Relaxed surfaces of BiInO3 (Pna21)

Miller indices refer to the conventional cell with roughly a = 6.1 Å, b = 5.7 Å, c = 8.4 Å. A slab's termination, or an adsorbate's site, needn't be the most stable one. Unless it was free, the lattice is the bulk crystal's, which may come from another functional.

A (110) slab (8 Bi, 8 In and 24 O atoms), relaxed in r2SCAN:
40
Lattice="8.1985 0 0 0 8.4353 0 0 0 23.1105" pbc="T T F"
Bi 7.525 8.183 7.023
O 6.421 6.51 7.335
O 1.146 7.407 7.437
Bi 4.046 4.226 7.824
O 3.953 2.318 8.693
O 2.323 4.524 8.929
O 6.765 0.427 8.988
In 1.841 6.635 9.212
O 5.536 4.417 9.294
O 3.966 7.113 9.279
In 6.077 6.504 9.363
In 6.155 2.354 9.562
In 1.987 2.438 9.678
O 8.155 2.926 9.994
O 1.737 0.375 10.123
O 8.12 6.54 10.143
Bi 3.822 8.23 11.084
Bi 7.987 8.394 11.238
O 5.796 7.183 11.419
O 5.578 2.33 11.543
O 2.62 6.547 11.568
O 2.403 2.966 11.692
Bi 0.211 4.177 11.872
Bi 4.377 4.012 12.027
O 0.078 2.323 12.968
O 6.462 4.593 12.987
O 0.043 7.144 13.117
In 6.211 6.656 13.433
In 2.044 6.572 13.549
In 2.122 2.286 13.747
O 2.663 0.199 13.817
O 4.233 2.895 13.832
In 6.357 2.417 13.899
O 1.433 4.645 14.122
O 5.876 0.306 14.182
O 4.245 6.536 14.418
Bi 4.152 0.008 15.287
O 7.052 3.189 15.673
O 1.778 2.293 15.776
Bi 0.674 3.966 16.088

A (110) slab with OH added as an adsorbate (8 Bi, 1 H, 8 In and 25 O atoms, net moment 1 μB), relaxed in r2SCAN with the first 24 atoms held:
42
Lattice="8.1985 0 0 0 8.4353 0 0 0 23.1105" pbc="T T F"
Bi 7.525 8.183 5.773
O 6.421 6.51 6.085
O 1.146 7.407 6.187
Bi 4.046 4.226 6.574
O 3.953 2.318 7.443
O 6.765 0.427 7.738
O 2.323 4.524 7.679
O 5.536 4.417 8.044
In 1.841 6.635 7.962
O 3.966 7.113 8.029
In 6.077 6.504 8.113
In 6.155 2.354 8.312
In 1.987 2.438 8.428
O 8.155 2.926 8.744
O 1.737 0.375 8.873
O 8.12 6.54 8.893
Bi 3.822 8.23 9.834
Bi 7.987 8.394 9.988
O 5.796 7.183 10.169
O 5.578 2.33 10.293
O 2.62 6.547 10.318
O 2.403 2.966 10.442
Bi 0.211 4.177 10.622
Bi 4.377 4.012 10.777
O 6.549 4.623 11.646
O 0.062 2.296 11.654
O 0.055 7.149 11.794
In 6.235 6.698 12.19
In 2.039 6.601 12.349
O 2.855 0.259 12.353
In 2.157 2.243 12.458
In 6.328 2.298 12.612
O 4.25 2.957 12.578
O 1.351 4.56 12.619
O 5.901 0.263 12.992
O 4.32 6.461 13.065
Bi 4.049 8.289 14.064
O 6.995 3.287 14.293
O 1.677 2.275 14.446
O 1.963 7.019 14.44
H 1.291 7.694 14.603
Bi 0.64 4.014 14.683

A (110) slab with OH added as an adsorbate (8 Bi, 1 H, 8 In and 25 O atoms, net moment 1 μB), relaxed in r2SCAN with the first 24 atoms held:
42
Lattice="8.1985 0 0 0 8.4353 0 0 0 23.1105" pbc="T T F"
Bi 7.525 8.183 5.773
O 6.421 6.51 6.085
O 1.146 7.407 6.187
Bi 4.046 4.226 6.574
O 3.953 2.318 7.443
O 6.765 0.427 7.738
O 2.323 4.524 7.679
O 5.536 4.417 8.044
In 1.841 6.635 7.962
O 3.966 7.113 8.029
In 6.077 6.504 8.113
In 6.155 2.354 8.312
In 1.987 2.438 8.428
O 8.155 2.926 8.744
O 1.737 0.375 8.873
O 8.12 6.54 8.893
Bi 3.822 8.23 9.834
Bi 7.987 8.394 9.988
O 5.796 7.183 10.169
O 5.578 2.33 10.293
O 2.62 6.547 10.318
O 2.403 2.966 10.442
Bi 0.211 4.177 10.622
Bi 4.377 4.012 10.777
O 6.533 4.581 11.61
O 0.09 2.332 11.727
O 0.085 7.224 11.782
In 6.3 6.625 12.245
In 2.044 6.681 12.295
In 2.158 2.232 12.577
In 6.302 2.328 12.579
O 4.208 2.964 12.58
O 1.244 4.731 12.664
O 2.688 0.216 12.821
O 5.781 0.299 12.812
O 4.077 6.395 12.953
Bi 4.347 8.082 14.152
O 6.83 3.361 14.293
O 6.364 6.462 14.363
O 1.55 2.511 14.516
H 5.985 5.586 14.538
Bi 0.441 4.193 14.654

A (110) slab with OH added as an adsorbate (8 Bi, 1 H, 8 In and 25 O atoms, net moment 1 μB), relaxed in r2SCAN with the first 24 atoms held:
42
Lattice="8.1985 0 0 0 8.4353 0 0 0 23.1105" pbc="T T F"
Bi 7.525 8.183 5.773
O 6.421 6.51 6.085
O 1.146 7.407 6.187
Bi 4.046 4.226 6.574
O 3.953 2.318 7.443
O 6.765 0.427 7.738
O 2.323 4.524 7.679
O 5.536 4.417 8.044
In 1.841 6.635 7.962
O 3.966 7.113 8.029
In 6.077 6.504 8.113
In 6.155 2.354 8.312
In 1.987 2.438 8.428
O 8.155 2.926 8.744
O 1.737 0.375 8.873
O 8.12 6.54 8.893
Bi 3.822 8.23 9.834
Bi 7.987 8.394 9.988
O 5.796 7.183 10.169
O 5.578 2.33 10.293
O 2.62 6.547 10.318
O 2.403 2.966 10.442
Bi 0.211 4.177 10.622
Bi 4.377 4.012 10.777
O 6.43 4.563 11.625
O 0.161 2.275 11.679
O 0.034 7.189 11.832
In 1.98 6.57 12.313
In 6.215 6.661 12.274
O 4.027 5.683 12.396
In 6.375 2.383 12.518
In 2.175 2.123 12.552
O 4.2 2.89 12.553
O 5.798 0.383 12.669
O 2.84 0.001 12.852
O 1.239 4.684 12.881
H 4.208 5.209 13.226
O 5.381 6.713 14.239
Bi 4.508 0.134 14.263
O 6.963 3.072 14.343
O 1.727 2.324 14.525
Bi 0.537 3.949 14.806

A (110) slab (8 Bi, 8 In and 24 O atoms), relaxed in HSE06+D4 with the first 24 atoms held:
40
Lattice="8.1985 0 0 0 8.4353 0 0 0 23.1105" pbc="T T F"
Bi 7.525 8.183 5.773
O 6.421 6.51 6.085
O 1.146 7.407 6.187
Bi 4.046 4.226 6.574
O 3.953 2.318 7.443
O 6.765 0.427 7.738
O 2.323 4.524 7.679
O 5.536 4.417 8.044
In 1.841 6.635 7.962
O 3.966 7.113 8.029
In 6.077 6.504 8.113
In 6.155 2.354 8.312
In 1.987 2.438 8.428
O 8.155 2.926 8.744
O 1.737 0.375 8.873
O 8.12 6.54 8.893
Bi 3.822 8.23 9.834
Bi 7.987 8.394 9.988
O 5.796 7.183 10.169
O 5.578 2.33 10.293
O 2.62 6.547 10.318
O 2.403 2.966 10.442
Bi 0.211 4.177 10.622
Bi 4.377 4.012 10.777
O 0.081 2.338 11.699
O 6.466 4.6 11.689
O 0.037 7.174 11.849
In 6.219 6.647 12.154
In 2.023 6.584 12.271
O 2.677 0.187 12.535
In 2.128 2.259 12.456
In 6.353 2.403 12.607
O 4.232 2.896 12.556
O 1.408 4.684 12.846
O 5.876 0.311 12.895
O 4.273 6.54 13.139
Bi 4.17 8.432 13.989
O 7.048 3.197 14.36
O 1.765 2.304 14.462
Bi 0.66 3.962 14.774

A (110) slab with OH added as an adsorbate (8 Bi, 1 H, 8 In and 25 O atoms, net moment 1 μB), relaxed in HSE06+D4 with the first 24 atoms held:
42
Lattice="8.1985 0 0 0 8.4353 0 0 0 23.1105" pbc="T T F"
Bi 7.525 8.183 5.773
O 6.421 6.51 6.085
O 1.146 7.407 6.187
Bi 4.046 4.226 6.574
O 3.953 2.318 7.443
O 6.765 0.427 7.738
O 2.323 4.524 7.679
O 5.536 4.417 8.044
In 1.841 6.635 7.962
O 3.966 7.113 8.029
In 6.077 6.504 8.113
In 6.155 2.354 8.312
In 1.987 2.438 8.428
O 8.155 2.926 8.744
O 1.737 0.375 8.873
O 8.12 6.54 8.893
Bi 3.822 8.23 9.834
Bi 7.987 8.394 9.988
O 5.796 7.183 10.169
O 5.578 2.33 10.293
O 2.62 6.547 10.318
O 2.403 2.966 10.442
Bi 0.211 4.177 10.622
Bi 4.377 4.012 10.777
O 0.062 2.312 11.621
O 6.573 4.653 11.565
O 0.052 7.188 11.787
In 6.245 6.702 12.155
O 2.869 0.252 12.343
In 2.023 6.624 12.313
In 2.164 2.217 12.421
O 4.251 2.954 12.549
O 1.313 4.599 12.53
In 6.322 2.27 12.566
O 5.9 0.257 12.966
O 4.352 6.452 13.032
Bi 4.073 8.258 14.025
O 6.985 3.279 14.217
O 1.668 2.33 14.383
O 1.981 6.986 14.398
Bi 0.6 4.032 14.593
H 1.308 7.648 14.591
